Relaxed crystal structures

Ba3SrNb2O9 (P-3m1), relaxed in r2SCAN+rVV10:
{"group": "P-3m1", "cell": {"a": 5.943, "c": 7.571}, "sites": [["Ba", "1a", 0, 0, 0], ["Ba", "2d", "1/3", "2/3", 0.3045], ["Sr", "1b", 0, 0, 0.5], ["Nb", "2d", "1/3", "2/3", 0.8332], ["O", "3e", 0.5, 0, 0], ["O", "6i", 0.1773, 0.8227, 0.7004]]}

RaBa3Ta2O9 (P63/m), relaxed in r2SCAN+rVV10:
{"group": "P6_3/m", "cell": {"a": 6.108, "c": 16.382}, "sites": [["Ra", "2a", 0, 0, 0.25], ["Ba", "4f", "1/3", "2/3", 0.8683], ["Ba", "2b", 0, 0, 0], ["Ta", "4f", "1/3", "2/3", 0.1588], ["O", "6h", 0.438, 0.9547, 0.25], ["O", "12i", 0.2476, 0.3576, 0.1068]]}

Ba3TiSi2O9 (C2/c), relaxed in r2SCAN+rVV10:
{"group": "C2/c", "cell": {"a": 12.926, "b": 7.624, "c": 11.457, "beta": 111.54}, "sites": [["Ba", "8f", 0.0897, 0.2483, 0.4994], ["Ba", "4c", 0.25, 0.25, 0], ["Si", "8f", 0.1217, 0.4584, 0.2467], ["Ti", "4e", 0, 0.8292, 0.25], ["O", "8f", 0.1258, 0.404, 0.1136], ["O", "8f", 0.2149, 0.4044, 0.3785], ["O", "8f", 0.1116, 0.6773, 0.2476], ["O", "8f", 0.0509, 0.9385, 0.3953], ["O", "4e", 0, 0.3853, 0.25]]}

RaBa3Nb2O9 (P63/m), relaxed in r2SCAN+rVV10:
{"group": "P6_3/m", "cell": {"a": 6.101, "c": 16.417}, "sites": [["Ra", "2a", 0, 0, 0.25], ["Ba", "4f", "1/3", "2/3", 0.8666], ["Ba", "2b", 0, 0, 0], ["Nb", "4f", "1/3", "2/3", 0.1584], ["O", "6h", 0.4409, 0.9577, 0.25], ["O", "12i", 0.2452, 0.3566, 0.1073]]}

Ba3SrTa2O9 (P63/m), relaxed in PBE0:
{"group": "P6_3/m", "cell": {"a": 6.072, "c": 15.535}, "sites": [["Ba", "2a", 0, 0, 0.25], ["Ba", "4f", "1/3", "2/3", 0.8782], ["Sr", "2b", 0, 0, 0], ["Ta", "4f", "1/3", "2/3", 0.1546], ["O", "6h", 0.4282, 0.9534, 0.25], ["O", "12i", 0.2425, 0.3553, 0.0994]]}
